Relaxed surfaces of Sc7Zr11B34HgBi (P3m1)

Miller indices refer to the conventional cell with roughly a = 3.2 Å, c = 68.1 Å. A slab's termination, or an adsorbate's site, needn't be the most stable one. Unless it was free, the lattice is the bulk crystal's, which may come from another functional.

A (0001) slab (34 B, 1 Bi, 1 Hg, 7 Sc and 11 Zr atoms), relaxed in r2SCAN with the first 48 atoms held:
54
Lattice="3.1692 0 0 -1.5846 2.7446 0 0 0 80.0061" pbc="T T F"
B 1.585 0.915 11.727
B 0 1.83 11.741
Zr 0 0 13.532
B 1.585 0.915 15.304
B 0 1.83 15.306
Zr 0 0 17.068
B 1.585 0.915 18.856
B 0 1.83 18.857
Sc 0 0 20.614
B 1.585 0.915 22.367
B 0 1.83 22.367
Zr 0 0 24.158
B 1.585 0.915 25.922
B 0 1.83 25.922
Zr 0 0 27.685
B 1.585 0.915 29.477
B 0 1.83 29.477
Sc 0 0 31.232
B 1.585 0.915 32.987
B 0 1.83 32.987
Zr 0 0 34.778
B 1.585 0.915 36.542
B 0 1.83 36.542
Zr 0 0 38.305
B 1.585 0.915 40.096
B 0 1.83 40.096
Sc 0 0 41.852
B 1.585 0.915 43.606
B 0 1.83 43.607
Zr 0 0 45.398
B 1.585 0.915 47.162
B 0 1.83 47.162
Zr 0 0 48.925
B 1.585 0.915 50.716
B 0 1.83 50.716
Sc 0 0 52.474
B 1.585 0.915 54.227
B 0 1.83 54.227
Zr 0 0 56.019
B 1.585 0.915 57.783
B 0 1.83 57.783
Zr 0 0 59.546
B 1.585 0.915 61.338
B 0 1.83 61.338
Sc 0 0 63.101
B 1.585 0.915 64.852
B 0 1.83 64.852
Zr 0 0 66.644
Bi 0 1.83 7.459
Sc 0 0 10.072
B 1.585 0.915 68.438
B 0 1.83 68.432
Sc 0 0 70.101
Hg 0 1.83 72.585

A (10-16) slab (136 B, 4 Bi, 4 Hg, 28 Sc and 44 Zr atoms), relaxed in r2SCAN with the first 116 atoms held:
216
Lattice="3.1692 0 0 0 70.0604 0 0 0 29.0227" pbc="T T F"
B 1.585 7.396 11.742
B 0 11.024 11.678
Zr 1.585 38.343 11.696
B 1.585 0.051 11.849
B 0 58.372 11.834
Zr 0 27.375 11.868
B 1.585 54.684 11.883
Zr 1.585 16.408 12.039
B 1.585 47.383 12
B 0 43.712 12.053
Zr 0 5.443 12.211
B 1.585 32.743 12.225
B 0 36.414 12.171
B 1.585 25.447 12.342
B 0 21.776 12.396
Sc 0 52.767 12.36
B 0 14.48 12.514
Sc 1.585 41.792 12.53
B 1.585 10.808 12.568
B 1.585 3.516 12.687
Sc 0 30.823 12.701
B 1.585 58.167 12.725
B 0 69.882 12.734
B 1.585 50.839 12.835
Hg 0 62.339 12.793
Sc 1.585 19.855 12.873
B 0 47.168 12.889
Sc 0 8.89 13.045
B 0 39.869 13.007
B 1.585 36.199 13.06
B 0 25.231 13.232
B 1.585 28.902 13.178
Zr 0 56.211 13.193
Sc 1.585 68.067 13.237
B 0 17.934 13.35
B 1.585 14.265 13.403
Zr 1.585 45.239 13.364
B 1.585 6.967 13.521
Zr 0 34.27 13.535
Bi 0 65.344 13.519
B 0 3.298 13.575
Zr 1.585 23.302 13.706
B 0 50.623 13.725
B 1.585 54.254 13.661
B 0 43.282 13.832
Zr 0 12.335 13.878
B 1.585 39.654 13.896
Zr 1.585 1.362 14.048
B 1.585 32.314 14.003
Sc 0 59.555 14.002
B 0 28.687 14.067
B 1.585 17.719 14.239
B 0 21.346 14.175
Zr 1.585 48.667 14.193
B 1.585 10.379 14.346
B 0 6.751 14.41
Zr 0 37.698 14.364
Zr 1.585 26.73 14.535
B 1.585 57.727 14.501
B 0 69.466 14.516
B 0 54.039 14.551
Zr 0 15.763 14.707
B 1.585 43.067 14.721
B 0 46.738 14.668
B 1.585 35.769 14.839
Zr 1.585 4.798 14.879
B 0 32.098 14.892
B 0 24.801 15.01
Sc 1.585 52.121 15.028
B 1.585 21.131 15.064
B 0 10.163 15.235
B 1.585 13.835 15.182
Sc 0 41.147 15.198
B 0 2.871 15.354
Sc 1.585 30.178 15.369
B 0 57.521 15.393
B 1.585 69.237 15.402
Sc 0 19.21 15.541
B 0 50.193 15.503
Hg 1.585 61.694 15.461
B 1.585 46.523 15.557
Sc 1.585 8.244 15.713
B 0 35.554 15.728
B 1.585 39.224 15.674
B 0 28.257 15.846
B 1.585 24.586 15.899
Zr 1.585 55.565 15.861
Sc 0 67.422 15.904
B 1.585 17.289 16.017
Zr 0 44.594 16.032
B 0 13.619 16.071
B 1.585 2.653 16.243
B 0 6.322 16.189
Zr 1.585 33.625 16.203
Bi 1.585 64.698 16.187
B 0 53.608 16.329
Zr 0 22.657 16.374
B 1.585 49.978 16.392
Zr 1.585 11.689 16.546
B 1.585 42.637 16.5
B 0 39.009 16.564
Zr 0 0.716 16.716
B 1.585 28.041 16.735
B 0 31.668 16.671
Sc 1.585 58.91 16.67
B 1.585 20.701 16.842
B 0 17.074 16.907
Zr 0 48.022 16.861
B 0 9.733 17.014
Zr 1.585 37.053 17.032
B 1.585 6.106 17.078
Zr 0 26.085 17.203
B 1.585 53.394 17.218
B 0 57.082 17.169
B 1.585 68.821 17.184
B 1.585 46.093 17.335
B 1.585 52.012 7.878
B 0 41.056 8.047
B 1.585 30.087 8.218
B 0 51.896 8.324
B 0 19.12 8.389
B 1.585 40.942 8.491
B 1.585 8.134 8.565
B 0 29.974 8.663
B 1.585 19.007 8.833
Zr 1.585 49.837 8.879
B 0 8.025 9.01
Zr 0 38.871 9.03
Zr 1.585 27.903 9.202
Zr 0 16.937 9.372
Zr 1.585 5.956 9.55
B 0 48.092 9.46
B 1.585 58.9 9.527
B 1.585 37.117 9.606
B 0 26.149 9.778
Sc 1.585 53.44 9.753
Sc 0 42.491 9.922
B 1.585 15.184 9.951
B 0 58.785 9.998
B 0 4.211 10.124
Sc 1.585 31.523 10.093
B 1.585 47.785 10.184
B 0 51.463 10.169
Sc 0 20.555 10.264
B 0 36.81 10.337
B 1.585 40.502 10.331
Sc 1.585 9.582 10.43
B 1.585 25.842 10.508
B 0 29.534 10.502
Zr 1.585 56.795 10.559
B 0 14.877 10.681
B 1.585 18.567 10.674
Zr 0 45.899 10.734
B 1.585 3.893 10.858
B 0 7.598 10.855
Zr 1.585 34.93 10.901
B 1.585 51.245 11.044
B 0 54.877 11.041
Zr 0 23.962 11.072
Zr 1.585 12.995 11.241
B 0 40.279 11.206
B 1.585 43.934 11.213
Zr 0 1.927 11.376
B 1.585 29.31 11.378
B 0 32.965 11.385
Sc 1.585 60.244 11.358
B 0 18.343 11.549
B 1.585 21.998 11.556
Zr 0 49.316 11.567
Zr 1.585 15.104 17.343
B 0 42.434 17.388
Zr 0 4.114 17.535
B 1.585 31.466 17.559
B 0 35.158 17.561
Sc 0 51.427 17.637
B 0 20.498 17.731
B 1.585 24.19 17.733
Sc 1.585 40.455 17.812
B 1.585 9.529 17.903
B 0 13.221 17.903
Sc 0 29.486 17.983
B 1.585 56.923 18.044
B 1.585 2.21 18.102
B 0 45.814 18.102
B 0 68.582 18.07
Sc 1.585 18.513 18.154
Hg 0 61.03 18.184
Sc 0 7.546 18.328
B 1.585 34.85 18.293
B 0 23.882 18.464
Zr 0 54.965 18.488
B 1.585 12.915 18.634
Sc 1.585 66.687 18.557
Zr 1.585 44.069 18.689
B 0 1.86 18.834
Zr 0 33.095 18.864
Zr 1.585 22.126 19.035
B 1.585 52.962 19.056
Zr 0 11.159 19.206
B 0 42.004 19.233
Sc 0 58.264 19.338
Bi 0 63.953 19.306
Zr 1.585 0.068 19.394
B 1.585 31.032 19.405
B 0 52.853 19.514
B 0 20.063 19.576
B 1.585 9.097 19.748
B 1.585 41.892 19.682
B 0 68.145 19.837
B 0 30.92 19.854
B 1.585 19.951 20.024
B 0 8.985 20.197
B 1.585 67.851 20.566
Hg 1.585 60.377 21.041
Sc 0 66.407 21.515
Bi 1.585 63.768 22.401

A (01-19) slab (136 B, 4 Bi, 4 Hg, 28 Sc and 44 Zr atoms), relaxed in r2SCAN with the first 117 atoms held:
216
Lattice="3.1692 0 0 -1.5846 72.4392 0 0 0 28.96" pbc="T T F"
Zr 1.585 30.336 11.685
B 1.585 24.729 11.773
B 0 43.538 11.763
B 0 32.306 11.944
Sc 0 37.922 11.853
B 1.585 51.116 11.933
Zr 1.585 45.507 12.021
B 1.585 39.884 12.115
B 0 58.736 12.089
Zr 0 53.112 12.182
B 1.585 66.344 12.249
B 0 9.845 12.306
B 0 47.503 12.27
Sc 1.585 60.705 12.348
Sc 0 4.311 12.367
B 1.585 55.083 12.441
B 1.585 17.421 12.477
Sc 0 68.207 12.546
Zr 1.585 11.816 12.564
B 0 25.041 12.633
B 0 62.663 12.611
Hg 1.585 70.795 12.581
B 1.585 6.185 12.66
Zr 0 19.417 12.726
B 0 13.81 12.814
B 1.585 32.618 12.804
Sc 1.585 27.003 12.894
B 1.585 21.388 12.985
B 0 40.195 12.975
Zr 0 34.588 13.063
B 1.585 47.815 13.13
B 0 28.964 13.156
Zr 1.585 42.192 13.224
B 1.585 36.584 13.312
B 0 55.394 13.301
Sc 0 49.779 13.391
B 0 6.483 13.525
B 0 44.162 13.483
B 1.585 62.975 13.471
Zr 1.585 57.364 13.56
B 1.585 14.12 13.674
B 1.585 51.74 13.653
Zr 0 64.972 13.72
Zr 1.585 8.492 13.77
B 0 21.7 13.845
B 0 59.36 13.809
Sc 0 16.085 13.935
B 0 10.472 14.025
B 1.585 29.276 14.016
B 1.585 66.959 13.972
Bi 1.585 2.198 14.107
Zr 1.585 23.669 14.104
B 1.585 18.045 14.197
B 0 36.896 14.172
Zr 0 31.272 14.265
B 1.585 44.474 14.343
B 0 25.665 14.353
Sc 1.585 38.858 14.433
B 1.585 33.242 14.524
B 0 52.051 14.514
Zr 0 46.443 14.601
B 0 40.82 14.695
B 1.585 59.672 14.669
Zr 1.585 54.048 14.762
B 0 67.28 14.829
Sc 1.585 5.247 14.947
B 1.585 10.781 14.886
B 1.585 48.439 14.851
Sc 0 61.641 14.928
B 0 56.019 15.021
Zr 0 12.751 15.144
B 0 18.357 15.057
Sc 1.585 69.143 15.126
B 0 7.121 15.24
B 1.585 25.977 15.213
B 1.585 63.599 15.191
Hg 0 71.731 15.161
Zr 1.585 20.353 15.307
B 1.585 14.745 15.394
B 0 33.554 15.384
Sc 0 27.939 15.474
B 0 22.323 15.565
Zr 1.585 35.524 15.643
B 1.585 41.131 15.555
B 1.585 29.9 15.736
B 0 48.751 15.711
Zr 0 43.128 15.804
B 0 37.52 15.892
B 1.585 56.33 15.881
Sc 1.585 50.715 15.971
B 1.585 7.419 16.105
B 1.585 45.098 16.063
Zr 0 58.3 16.14
B 0 63.911 16.051
B 0 52.675 16.234
Zr 0 9.428 16.35
B 0 15.056 16.255
Zr 1.585 65.908 16.3
B 1.585 22.635 16.425
B 1.585 60.296 16.389
Sc 1.585 17.021 16.515
B 1.585 11.408 16.605
B 0 30.212 16.596
B 0 67.894 16.552
Bi 0 3.133 16.687
Zr 0 24.605 16.684
B 0 18.981 16.777
Zr 1.585 32.208 16.845
B 1.585 37.832 16.752
B 1.585 26.601 16.933
B 0 45.409 16.923
Sc 0 39.794 17.013
B 0 34.178 17.104
B 1.585 52.987 17.094
Zr 1.585 47.379 17.182
B 0 60.608 17.249
B 1.585 41.756 17.275
Zr 0 17.644 7.653
B 1.585 4.513 7.81
B 0 12.162 7.994
B 1.585 19.417 7.953
B 0 4.653 8.263
B 1.585 12.308 8.441
Zr 1.585 6.739 8.609
B 0 19.837 8.635
Sc 0 14.368 8.798
Zr 1.585 21.842 8.936
B 0 8.52 9.016
B 1.585 16.27 9.087
Zr 0 29.448 9.161
B 0 23.646 9.337
B 1.585 31.242 9.452
B 1.585 8.891 9.717
Zr 1.585 52.248 9.665
Sc 1.585 3.319 9.772
B 0 16.565 9.909
Zr 0 10.842 9.974
B 1.585 24.067 10.049
B 1.585 46.765 10.02
B 0 54.037 9.954
B 0 5.251 10.071
B 0 31.661 10.141
B 1.585 12.913 10.231
Zr 1.585 18.507 10.207
Sc 0 26.058 10.297
B 0 20.484 10.389
Zr 1.585 33.669 10.471
B 0 46.913 10.473
B 1.585 28.05 10.596
B 1.585 54.456 10.645
Zr 0 41.337 10.715
Sc 1.585 48.959 10.829
B 1.585 5.566 10.922
B 0 35.497 10.855
Bi 0 1.042 11.038
B 1.585 43.115 11.019
Zr 0 56.465 10.974
B 0 13.206 11.084
B 0 50.856 11.105
Zr 0 7.535 11.238
B 1.585 20.803 11.238
Sc 1.585 15.163 11.345
B 0 28.358 11.417
B 1.585 58.298 11.366
B 1.585 9.523 11.455
B 0 17.115 11.639
Zr 0 22.737 11.561
B 1.585 35.916 11.573
B 0 66.142 11.727
B 0 11.818 17.348
B 1.585 19.178 17.293
B 0 49.325 17.434
Zr 0 55.061 17.375
Sc 1.585 62.591 17.439
B 1.585 68.241 17.395
Sc 0 6.226 17.572
B 0 26.955 17.598
Zr 1.585 13.611 17.65
B 1.585 57.037 17.653
Hg 0 0.216 17.842
B 1.585 34.6 17.837
B 0 64.529 17.768
Sc 0 70.111 17.756
Sc 1.585 28.686 18.099
B 0 42.036 18.138
Zr 0 36.402 18.221
B 1.585 49.628 18.26
B 0 30.79 18.394
Zr 1.585 44.129 18.408
B 0 57.447 18.364
B 1.585 38.402 18.477
Sc 0 51.532 18.523
B 1.585 64.839 18.622
B 0 46.087 18.695
Zr 1.585 59.263 18.729
B 1.585 30.935 18.844
Zr 0 66.852 18.819
B 1.585 53.582 18.887
B 0 61.277 18.979
B 0 38.77 19.135
B 1.585 68.801 19.176
B 0 53.726 19.337
B 1.585 46.494 19.412
Bi 1.585 4.457 19.631
Sc 1.585 40.515 19.627
B 1.585 61.677 19.62
Zr 0 48.262 19.704
B 0 42.633 19.927
B 0 69.133 19.987
Sc 0 63.469 20.115
B 1.585 65.5 20.33
B 1.585 42.774 20.369
Sc 1.585 70.977 20.382
Hg 1.585 1.219 20.547
B 0 65.916 21.036
Zr 1.585 67.66 21.396

A (01-17) slab (136 B, 4 Bi, 4 Hg, 28 Sc and 44 Zr atoms), relaxed in r2SCAN with the first 101 atoms held:
216
Lattice="3.1692 0 0 -1.5846 70.7558 0 0 0 28.3603" pbc="T T F"
B 0 12.93 11.732
B 0 53.376 11.728
B 1.585 9.266 11.815
B 1.585 49.706 11.813
Sc 0 25.835 11.893
Sc 0 66.21 11.91
B 1.585 42.409 11.97
Sc 1.585 14.871 12.135
B 0 38.739 12.055
Zr 1.585 55.322 12.13
Hg 1.585 68.788 12.133
B 0 31.442 12.213
B 1.585 27.772 12.297
Sc 0 3.988 12.354
Zr 0 44.354 12.372
B 1.585 60.925 12.45
B 0 16.806 12.539
B 1.585 20.477 12.454
B 0 57.295 12.524
Zr 1.585 33.388 12.614
B 0 9.512 12.696
B 0 49.954 12.693
B 1.585 5.835 12.783
B 1.585 46.327 12.766
Zr 0 62.898 12.844
Zr 0 22.422 12.856
B 1.585 38.987 12.936
B 0 35.36 13.008
Zr 1.585 11.458 13.098
Zr 1.585 51.927 13.087
B 0 28.021 13.178
B 1.585 64.861 13.241
B 1.585 24.394 13.25
Zr 0 40.96 13.33
B 1.585 17.055 13.42
B 1.585 57.543 13.404
B 0 13.428 13.492
B 0 53.874 13.489
Zr 1.585 29.993 13.572
B 0 46.575 13.647
B 0 6.069 13.667
B 1.585 42.906 13.731
Zr 0 19.027 13.814
Sc 0 59.488 13.806
Bi 1.585 1.753 13.935
B 1.585 35.609 13.889
B 0 31.939 13.974
Zr 1.585 8.055 14.058
B 0 24.643 14.131
Sc 1.585 48.515 14.05
B 0 65.118 14.119
B 1.585 20.974 14.215
B 1.585 61.421 14.211
Sc 0 37.547 14.293
B 1.585 13.676 14.373
B 1.585 54.122 14.369
B 0 10.011 14.457
Sc 1.585 26.581 14.535
B 0 50.451 14.454
B 0 43.154 14.612
Sc 1.585 66.955 14.551
B 1.585 39.484 14.697
Sc 0 15.616 14.776
Zr 0 56.067 14.771
Hg 0 69.534 14.774
B 0 28.518 14.939
B 1.585 32.188 14.854
Sc 1.585 4.733 14.995
Zr 1.585 45.099 15.014
B 0 21.222 15.096
B 0 61.67 15.091
B 1.585 17.552 15.181
B 1.585 58.04 15.165
B 1.585 10.257 15.338
Zr 0 34.133 15.256
B 1.585 50.699 15.335
B 0 6.58 15.425
B 0 47.072 15.408
Zr 1.585 23.167 15.498
Zr 1.585 63.643 15.485
B 1.585 36.106 15.65
B 0 39.732 15.577
Zr 0 12.203 15.739
Zr 0 52.673 15.729
B 1.585 28.766 15.819
B 0 25.14 15.892
B 0 65.606 15.882
Zr 1.585 41.705 15.971
B 0 58.288 16.046
B 1.585 14.174 16.134
B 0 17.8 16.061
B 1.585 54.619 16.13
Zr 0 30.739 16.213
B 1.585 6.815 16.309
B 1.585 47.32 16.288
B 0 43.651 16.373
Sc 1.585 60.233 16.448
Zr 1.585 19.772 16.456
B 0 36.354 16.53
Bi 0 2.498 16.576
B 1.585 32.684 16.615
B 1.585 4.521 7.824
B 0 4.628 8.284
B 1.585 23.084 8.326
Zr 1.585 28.58 8.379
B 0 12.123 8.56
Zr 0 17.589 8.624
Zr 1.585 6.683 8.782
B 0 23.195 8.779
B 0 30.326 8.808
B 1.585 12.237 9.019
B 1.585 19.32 9.059
B 0 8.428 9.318
Sc 1.585 25.227 9.287
Sc 0 14.252 9.534
B 1.585 30.694 9.52
Sc 1.585 3.188 9.693
B 0 27.104 9.707
B 0 19.67 9.794
B 1.585 8.747 10.044
B 1.585 16.13 9.95
Zr 0 32.67 9.964
B 0 5.094 10.133
Zr 1.585 21.613 10.197
B 1.585 56.744 10.231
Zr 0 10.675 10.441
B 1.585 27.34 10.548
B 1.585 34.456 10.479
B 0 45.744 10.464
Zr 0 51.267 10.523
B 0 23.672 10.606
B 0 56.851 10.688
Bi 0 0.825 10.79
B 0 16.362 10.792
Zr 1.585 40.29 10.765
B 1.585 12.712 10.852
B 1.585 45.86 10.928
B 0 64.208 10.909
B 1.585 5.346 11.003
Zr 0 29.258 10.99
B 1.585 53.008 10.956
Sc 1.585 58.933 11.137
Zr 1.585 18.278 11.243
B 0 34.823 11.228
B 0 42.041 11.197
B 1.585 31.211 11.323
Sc 0 47.871 11.432
B 1.585 64.35 11.398
Zr 0 7.288 11.464
B 1.585 23.906 11.477
B 0 20.213 11.585
Sc 1.585 36.789 11.629
B 0 60.624 11.758
Zr 0 8.847 16.664
B 1.585 25.337 16.742
Sc 0 49.263 16.701
B 1.585 65.889 16.748
B 0 21.756 16.9
Sc 1.585 38.305 16.884
B 0 62.149 16.854
B 0 14.374 16.982
B 0 54.894 17.001
Sc 0 27.214 17.15
B 1.585 51.193 17.11
B 1.585 10.76 17.169
B 1.585 43.912 17.245
Sc 0 67.725 17.242
Sc 1.585 16.251 17.39
B 0 33.052 17.377
B 0 40.221 17.357
Zr 1.585 56.839 17.352
Hg 1.585 70.261 17.505
Zr 0 45.849 17.587
Sc 0 5.536 17.687
B 1.585 22.102 17.651
B 1.585 29.223 17.655
B 1.585 62.396 17.731
B 0 58.779 17.811
B 0 11.119 17.895
B 0 18.262 17.898
Zr 1.585 34.826 17.887
B 1.585 47.768 18.038
B 0 51.431 17.981
Zr 0 23.85 18.072
B 0 29.337 18.118
Zr 0 64.399 18.07
B 1.585 40.445 18.222
Zr 1.585 12.889 18.312
B 0 36.81 18.278
B 1.585 18.377 18.361
Zr 1.585 53.501 18.393
Zr 0 42.519 18.635
B 1.585 66.322 18.561
B 1.585 59.019 18.651
B 0 55.451 18.802
B 0 48.004 18.881
B 1.585 37.134 18.953
B 1.585 44.456 19.036
Sc 0 60.984 19.094
Sc 1.585 49.886 19.298
B 0 66.593 19.397
B 1.585 55.805 19.536
B 1.585 62.938 19.487
Bi 1.585 3.611 19.604
Sc 0 38.824 19.582
B 0 44.812 19.771
B 0 51.915 19.808
Sc 1.585 68.403 19.92
B 1.585 40.916 20.049
Zr 0 57.546 19.969
Zr 1.585 46.54 20.206
B 0 63.307 20.219
Hg 1.585 0.308 20.281
B 1.585 52.027 20.261
B 0 41.023 20.497
Zr 1.585 65.027 20.696

A (01-15) slab (136 B, 4 Bi, 4 Hg, 28 Sc and 44 Zr atoms), relaxed in r2SCAN with the first 112 atoms held:
216
Lattice="3.1692 0 0 -1.5846 69.4665 0 0 0 28.9371" pbc="T T F"
Zr 1.585 41.165 11.746
B 0 17.712 11.806
B 1.585 50.21 11.79
B 1.585 3.268 11.917
Zr 0 26.755 11.85
B 0 35.771 11.9
Sc 1.585 12.327 11.958
B 1.585 21.377 12.001
B 0 6.941 12.11
B 1.585 57.501 12.187
B 0 43.102 12.289
Zr 0 52.119 12.338
B 1.585 28.664 12.399
Zr 1.585 37.708 12.443
B 0 61.194 12.376
B 0 14.227 12.508
B 1.585 46.724 12.492
Sc 0 23.278 12.551
B 0 32.33 12.593
Zr 1.585 8.851 12.658
B 1.585 17.893 12.703
B 0 3.435 12.817
Bi 0 68.577 12.755
B 1.585 54.057 12.881
Sc 1.585 62.992 12.947
B 0 39.617 12.991
Zr 0 48.662 13.035
B 1.585 25.179 13.101
Sc 1.585 34.231 13.143
B 0 57.682 13.084
B 0 10.786 13.202
B 1.585 43.283 13.186
Zr 0 19.802 13.251
B 0 28.845 13.295
Zr 1.585 5.386 13.357
B 1.585 14.407 13.405
Hg 0 65.547 13.365
B 1.585 50.572 13.583
Zr 1.585 59.619 13.627
B 0 36.132 13.693
Sc 0 45.186 13.735
B 1.585 21.738 13.794
Zr 1.585 30.754 13.844
B 0 54.237 13.778
B 0 7.305 13.903
Zr 0 16.344 13.948
B 1.585 39.798 13.888
Sc 1.585 2.002 14.039
B 0 25.36 13.998
B 1.585 10.965 14.099
B 0 61.546 14.172
B 1.585 47.086 14.286
Sc 1.585 56.146 14.327
B 0 32.691 14.387
Zr 0 41.707 14.436
B 1.585 18.254 14.496
Zr 1.585 27.297 14.541
B 0 50.752 14.48
B 0 3.811 14.607
Sc 0 12.87 14.648
B 1.585 36.313 14.59
B 0 21.919 14.691
B 1.585 7.483 14.801
B 0 58.043 14.878
B 1.585 43.644 14.979
Zr 1.585 52.661 15.029
B 0 29.206 15.089
Zr 0 38.25 15.133
B 1.585 61.736 15.067
B 1.585 14.769 15.199
Sc 1.585 23.821 15.241
B 0 47.266 15.183
Zr 0 9.393 15.349
B 1.585 32.872 15.284
B 0 18.435 15.393
Bi 1.585 69.119 15.445
B 1.585 3.977 15.507
B 0 54.599 15.572
Sc 0 63.535 15.637
B 1.585 40.16 15.682
Zr 1.585 49.204 15.726
B 0 25.721 15.791
Sc 0 34.773 15.834
B 1.585 58.224 15.774
B 1.585 11.328 15.892
Zr 1.585 20.344 15.942
B 0 43.825 15.876
Zr 0 5.928 16.047
B 1.585 29.387 15.986
B 0 14.949 16.096
Hg 1.585 66.089 16.056
B 0 51.114 16.274
Zr 0 60.161 16.317
B 1.585 36.674 16.384
Sc 1.585 45.728 16.426
B 0 22.281 16.485
Zr 0 31.296 16.535
B 1.585 54.779 16.469
B 1.585 7.847 16.594
Zr 1.585 16.886 16.639
B 0 40.34 16.579
Sc 0 2.544 16.729
B 1.585 25.902 16.688
B 0 11.508 16.789
B 1.585 62.088 16.862
B 0 47.628 16.976
Sc 0 56.688 17.017
B 1.585 33.233 17.077
Zr 1.585 42.25 17.127
B 0 18.797 17.187
Zr 0 27.839 17.231
B 1.585 51.295 17.171
B 1.585 53.092 7.889
B 0 9.885 8.172
B 0 53.171 8.342
B 1.585 9.991 8.648
Zr 0 15.314 8.663
B 0 6.311 8.839
B 1.585 20.798 8.78
Sc 1.585 55.23 8.957
B 1.585 17.007 9.227
B 0 20.876 9.244
Zr 1.585 26.259 9.225
B 1.585 6.411 9.345
Sc 0 11.934 9.305
B 0 31.74 9.367
B 0 2.733 9.598
Zr 1.585 51.547 9.686
B 0 56.887 9.712
B 0 27.964 9.777
B 1.585 31.821 9.833
Zr 0 37.224 9.824
B 1.585 13.765 9.876
Sc 1.585 22.852 9.906
Zr 0 8.365 9.965
B 0 17.296 9.987
B 1.585 42.705 9.957
B 1.585 2.829 10.083
B 0 53.532 10.194
B 0 24.694 10.449
B 1.585 38.934 10.378
B 0 42.781 10.428
Zr 1.585 48.13 10.442
B 1.585 57.163 10.407
B 1.585 10.319 10.512
Zr 1.585 19.202 10.538
B 1.585 28.255 10.55
Sc 0 33.793 10.49
Zr 0 4.824 10.663
B 0 13.924 10.733
B 0 50.007 10.92
Zr 0 59.131 10.938
B 1.585 35.637 11.038
B 0 21.217 11.108
Zr 0 30.153 11.127
Sc 1.585 44.744 11.089
B 1.585 53.687 11.072
B 1.585 6.772 11.211
B 0 39.222 11.153
Zr 1.585 15.799 11.329
B 1.585 24.869 11.311
Sc 0 1.368 11.412
B 0 10.465 11.403
B 0 46.592 11.628
B 1.585 60.866 11.596
B 1.585 32.169 11.698
Sc 0 55.578 11.689
B 1.585 4.394 17.313
Sc 1.585 13.319 17.303
B 1.585 22.409 17.349
B 0 36.835 17.279
B 0 8.027 17.468
B 1.585 58.626 17.591
B 0 44.135 17.665
Zr 0 53.247 17.664
B 1.585 29.783 17.824
B 0 62.288 17.755
Sc 0 24.252 17.897
B 0 33.368 17.939
Zr 1.585 38.852 17.85
B 1.585 47.761 17.874
Zr 1.585 9.916 17.958
B 0 15.277 17.961
B 1.585 19.095 17.986
B 0 4.557 18.18
Sc 1.585 64.134 18.295
B 1.585 15.358 18.434
B 0 40.749 18.428
Zr 0 49.743 18.429
B 0 58.935 18.366
Bi 1.585 0.296 18.514
Zr 0 20.8 18.549
Sc 1.585 35.211 18.487
B 1.585 44.306 18.527
B 1.585 26.221 18.553
B 0 30.071 18.6
Zr 1.585 6.506 18.658
Hg 0 66.637 18.919
B 0 26.301 19.023
B 1.585 51.734 19.027
Zr 1.585 60.664 19.019
B 0 37.183 19.144
Sc 0 46.142 19.078
Zr 1.585 31.781 19.153
B 1.585 41.037 19.201
Sc 1.585 3.262 19.545
B 0 51.819 19.526
B 0 62.663 19.527
B 1.585 37.265 19.61
B 1.585 48.09 19.737
Zr 0 42.744 19.753
B 0 48.194 20.212
B 1.585 62.938 20.28
Sc 0 64.33 21.214
Bi 0 1.381 21.476
Hg 1.585 66.908 21.819
